Relaxed surfaces of La5Sr3Mn4Ta4O24 (P1)

Miller indices refer to the conventional cell with roughly a = 8.1 Å, b = 8.1 Å, c = 8.1 Å, alpha = 90.0°, beta = 90.0°, gamma = 89.4°. A slab's termination, or an adsorbate's site, needn't be the most stable one. Unless it was free, the lattice is the bulk crystal's, which may come from another functional.

A (110) slab (10 La, 8 Mn, 48 O, 6 Sr and 8 Ta atoms, net moment 18 μB), relaxed in r2SCAN with the first 32 atoms held:
80
Lattice="8.0482 0 0 0.0002 11.3766 0 0 0 27.5207" pbc="T T F"
Sr 6.091 0.035 12.071
Sr 6.08 5.753 12.076
O 2.007 2.322 12.156
O 1.976 8.013 12.162
Ta 0.027 2.851 12.307
Mn 4.073 2.852 12.294
O 6.127 3.283 12.346
Ta 0.038 8.528 12.283
Mn 4.075 8.538 12.281
O 6.181 8.978 12.527
La 2.017 5.647 12.584
La 2.029 11.342 12.578
O 7.828 1.211 13.447
O 7.811 6.955 13.452
O 4.455 1.139 13.596
O 4.446 6.854 13.612
O 0.431 4.041 13.888
O 0.477 9.641 13.924
O 3.75 4.158 14.012
O 3.722 9.789 14.066
La 6.162 2.808 14.815
O 2.17 0.457 15.022
La 6.084 8.486 14.97
O 2.162 6.202 15.06
Mn 0.057 0.025 15.213
Ta 4.098 0.043 15.205
Mn 0.059 5.691 15.22
Ta 4.103 5.692 15.2
O 6.014 5.189 15.32
O 6.011 10.851 15.319
Sr 2.09 2.905 15.409
La 2.046 8.605 15.487
O 4.582 1.214 8.007
O 4.542 6.906 7.995
O 3.863 3.979 8.501
O 3.881 9.716 8.503
La 5.869 2.831 9.125
La 5.771 8.507 9.165
Ta 4.008 0.045 9.318
Ta 3.997 5.72 9.3
O 2.045 6.039 9.335
O 2.056 0.492 9.379
Mn 0.038 5.611 9.52
Mn 0.057 0.07 9.624
O 6.075 5.202 9.601
O 6.167 10.89 9.561
La 2.152 2.951 9.713
Sr 2.145 8.528 9.712
O 4.402 1.649 10.577
O 7.763 1.817 10.621
O 4.386 7.292 10.596
O 7.724 7.554 10.567
O 3.614 4.6 11.108
O 3.751 10.357 11.146
O 0.467 4.421 11.169
O 0.437 10.17 11.193
O 4.535 1.667 16.256
O 7.762 1.843 16.274
O 4.423 7.349 16.274
O 7.856 7.556 16.287
O 0.461 4.449 16.865
O 3.718 4.67 16.871
O 0.45 10.161 16.86
O 3.699 10.419 16.905
Sr 6.196 0.043 17.778
Mn 4.108 2.903 17.84
O 2.104 8.095 17.85
O 2.189 2.333 17.9
Sr 6.106 5.728 17.923
Mn 4.117 8.447 17.999
O 6.099 8.913 18.048
Ta 8.029 2.901 18.136
O 6.097 3.232 18.132
Ta 8.02 8.562 18.18
La 1.833 5.672 18.384
La 1.807 11.357 18.359
O 7.963 1.177 18.931
O 7.956 6.869 18.986
O 0.552 4.053 19.461
O 0.505 9.765 19.472
